Relaxed crystal structures

CuAlP2Se6 (R3), relaxed in r2SCAN+D4:
{"group": "R3", "cell": {"a": 6.3, "c": 20.211}, "sites": [["Cu", "3a", 0, 0, 0], ["Al", "3a", 0, 0, 0.404], ["P", "3a", 0, 0, 0.6758], ["P", "3a", 0, 0, 0.7851], ["Se", "9b", 0.0109, 0.3493, 0.1456], ["Se", "9b", 0.0249, 0.6491, 0.9787]]}

Ge3P2Se3 (R3m), relaxed in r2SCAN+D4:
{"group": "R3m", "cell": {"a": 7.722, "c": 10.595}, "sites": [["Ge", "9b", 0.5151, 0.4849, 0.231], ["Se", "9b", 0.1572, 0.8428, 0.0928], ["P", "3a", 0, 0, 0.1896], ["P", "3a", "2/3", "1/3", 0.1128]]}

Sb7P (R3m), relaxed in r2SCAN+D4:
{"group": "R3m", "cell": {"a": 8.456, "c": 11.458}, "sites": [["Sb", "9b", 0.4992, 0.5008, 0.235], ["Sb", "9b", 0.1571, 0.8429, 0.102], ["P", "3a", 0, 0, 0.2124], ["Sb", "3a", "2/3", "1/3", 0.1023]]}

As7P (R3m), relaxed in r2SCAN+D4:
{"group": "R3m", "cell": {"a": 7.416, "c": 10.885}, "sites": [["As", "9b", 0.5002, 0.4998, 0.227], ["As", "9b", 0.1628, 0.8372, 0.1079], ["P", "3a", 0, 0, 0.2163], ["As", "3a", "2/3", "1/3", 0.11]]}

AuPO4 (P4/n), relaxed in r2SCAN+D4:
{"group": "P4/n", "origin": 2, "cell": {"a": 6.05, "c": 4.429}, "sites": [["Au", "2c", 0.25, 0.25, 0.689], ["P", "2b", 0.25, 0.75, 0.5], ["O", "8g", 0.3344, 0.5651, 0.7105]]}

Zr3P2SeI (R3m), relaxed in r2SCAN+D4:
{"group": "R3m", "cell": {"a": 3.814, "c": 37.963}, "sites": [["I", "3a", 0, 0, 0], ["Zr", "3a", 0, 0, 0.7208], ["P", "3a", 0, 0, 0.4215], ["Zr", "3a", 0, 0, 0.1261], ["P", "3a", 0, 0, 0.833], ["Zr", "3a", 0, 0, 0.538], ["Se", "3a", 0, 0, 0.2466]]}

Ta4Bi2P3 (P63/mmc), relaxed in r2SCAN+D4:
{"group": "P6_3/mmc", "cell": {"a": 3.305, "c": 37.283}, "sites": [["P", "2c", "1/3", "2/3", 0.25], ["Ta", "4e", 0, 0, 0.2056], ["P", "4f", "1/3", "2/3", 0.1606], ["Ta", "4e", 0, 0, 0.1179], ["Bi", "4f", "1/3", "2/3", 0.0534]]}

Hf4Bi2P3 (P63/mmc), relaxed in r2SCAN+D4:
{"group": "P6_3/mmc", "cell": {"a": 3.484, "c": 37.762}, "sites": [["P", "2c", "1/3", "2/3", 0.25], ["Hf", "4e", 0, 0, 0.2052], ["P", "4f", "1/3", "2/3", 0.1593], ["Hf", "4e", 0, 0, 0.1166], ["Bi", "4f", "1/3", "2/3", 0.0518]]}

Ti3P2SI (P3m1), relaxed in r2SCAN+D4:
{"group": "P3m1", "cell": {"a": 3.537, "c": 12.216}, "sites": [["I", "1a", 0, 0, 0], ["Ti", "1b", "1/3", "2/3", 0.1562], ["P", "1c", "2/3", "1/3", 0.2726], ["Ti", "1b", "1/3", "2/3", 0.4015], ["P", "1a", 0, 0, 0.5114], ["Ti", "1c", "2/3", "1/3", 0.6292], ["S", "1b", "1/3", "2/3", 0.7404]]}

Ti2PTeS (R3m), relaxed in r2SCAN+D3:
{"group": "R3m", "cell": {"a": 3.525, "c": 27.149}, "sites": [["Te", "3a", 0, 0, 0], ["Ti", "3a", 0, 0, 0.4018], ["P", "3a", 0, 0, 0.7846], ["Ti", "3a", 0, 0, 0.1711], ["S", "3a", 0, 0, 0.5541]]}

Nb6C3P2SI (R3m), relaxed in r2SCAN+D3:
{"group": "R3m", "cell": {"a": 3.295, "c": 62.713}, "sites": [["I", "3a", 0, 0, 0], ["Nb", "3a", 0, 0, 0.7016], ["C", "3a", 0, 0, 0.0525], ["Nb", "3a", 0, 0, 0.4056], ["P", "3a", 0, 0, 0.7657], ["Nb", "3a", 0, 0, 0.4601], ["C", "3a", 0, 0, 0.145], ["Nb", "3a", 0, 0, 0.8297], ["P", "3a", 0, 0, 0.5243], ["Nb", "3a", 0, 0, 0.8848], ["C", "3a", 0, 0, 0.2365], ["Nb", "3a", 0, 0, 0.5894], ["S", "3a", 0, 0, 0.282]]}

Nb9C3P5SBr (P3m1), relaxed in r2SCAN+D4:
{"group": "P3m1", "cell": {"a": 3.31, "c": 30.377}, "sites": [["Br", "1a", 0, 0, -0.0012], ["Nb", "1b", "1/3", "2/3", 0.0636], ["C", "1a", 0, 0, 0.1006], ["Nb", "1c", "2/3", "1/3", 0.1399], ["P", "1b", "1/3", "2/3", 0.1966], ["Nb", "1c", "2/3", "1/3", 0.2506], ["P", "1b", "1/3", "2/3", 0.304], ["Nb", "1c", "2/3", "1/3", 0.3619], ["C", "1a", 0, 0, 0.3994], ["Nb", "1b", "1/3", "2/3", 0.4369], ["P", "1c", "2/3", "1/3", 0.4948], ["Nb", "1b", "1/3", "2/3", 0.5482], ["P", "1c", "2/3", "1/3", 0.6016], ["Nb", "1b", "1/3", "2/3", 0.6595], ["C", "1a", 0, 0, 0.697], ["Nb", "1c", "2/3", "1/3", 0.735], ["P", "1b", "1/3", "2/3", 0.7921], ["Nb", "1c", "2/3", "1/3", 0.8459], ["S", "1b", "1/3", "2/3", 0.8977]]}

TaNb8C3P5SBr (P3m1), relaxed in r2SCAN+D4:
{"group": "P3m1", "cell": {"a": 3.308, "c": 30.337}, "sites": [["Br", "1a", 0, 0, -0.0009], ["Ta", "1b", "1/3", "2/3", 0.0641], ["C", "1a", 0, 0, 0.1], ["Nb", "1c", "2/3", "1/3", 0.1399], ["P", "1b", "1/3", "2/3", 0.1968], ["Nb", "1c", "2/3", "1/3", 0.2507], ["P", "1b", "1/3", "2/3", 0.3043], ["Nb", "1c", "2/3", "1/3", 0.3623], ["C", "1a", 0, 0, 0.3998], ["Nb", "1b", "1/3", "2/3", 0.4374], ["P", "1c", "2/3", "1/3", 0.4954], ["Nb", "1b", "1/3", "2/3", 0.5489], ["P", "1c", "2/3", "1/3", 0.6024], ["Nb", "1b", "1/3", "2/3", 0.6603], ["C", "1a", 0, 0, 0.698], ["Nb", "1c", "2/3", "1/3", 0.736], ["P", "1b", "1/3", "2/3", 0.7932], ["Nb", "1c", "2/3", "1/3", 0.847], ["S", "1b", "1/3", "2/3", 0.8989]]}

HfNb9C2P7SBr (R3m), relaxed in r2SCAN+D4:
{"group": "R3m", "cell": {"a": 3.335, "c": 103.644}, "sites": [["Br", "3a", 0, 0, 0.3341], ["Hf", "3a", 0, 0, 0.6861], ["C", "3a", 0, 0, 0.0305], ["Nb", "3a", 0, 0, 0.3754], ["P", "3a", 0, 0, 0.7255], ["Nb", "3a", 0, 0, 0.4076], ["P", "3a", 0, 0, 0.7571], ["Nb", "3a", 0, 0, 0.4397], ["P", "3a", 0, 0, 0.789], ["Nb", "3a", 0, 0, 0.4718], ["P", "3a", 0, 0, 0.8205], ["Nb", "3a", 0, 0, 0.5041], ["C", "3a", 0, 0, 0.1817], ["Nb", "3a", 0, 0, 0.8593], ["P", "3a", 0, 0, 0.5429], ["Nb", "3a", 0, 0, 0.8917], ["P", "3a", 0, 0, 0.5744], ["Nb", "3a", 0, 0, 0.9238], ["P", "3a", 0, 0, 0.6062], ["Nb", "3a", 0, 0, 0.9559], ["S", "3a", 0, 0, 0.6375]]}

TaNb8C3P5SBr (R3m), relaxed in r2SCAN+D4:
{"group": "R3m", "cell": {"a": 3.296, "c": 92.125}, "sites": [["Br", "3a", 0, 0, 0.0005], ["Nb", "3a", 0, 0, 0.6887], ["C", "3a", 0, 0, 0.0342], ["Nb", "3a", 0, 0, 0.3807], ["P", "3a", 0, 0, 0.7327], ["Nb", "3a", 0, 0, 0.4172], ["P", "3a", 0, 0, 0.7682], ["Nb", "3a", 0, 0, 0.454], ["C", "3a", 0, 0, 0.1331], ["Nb", "3a", 0, 0, 0.8122], ["P", "3a", 0, 0, 0.4981], ["Nb", "3a", 0, 0, 0.8489], ["P", "3a", 0, 0, 0.5339], ["Nb", "3a", 0, 0, 0.8852], ["P", "3a", 0, 0, 0.5697], ["Nb", "3a", 0, 0, 0.9219], ["C", "3a", 0, 0, 0.2677], ["Ta", "3a", 0, 0, 0.6143], ["S", "3a", 0, 0, 0.2985]]}
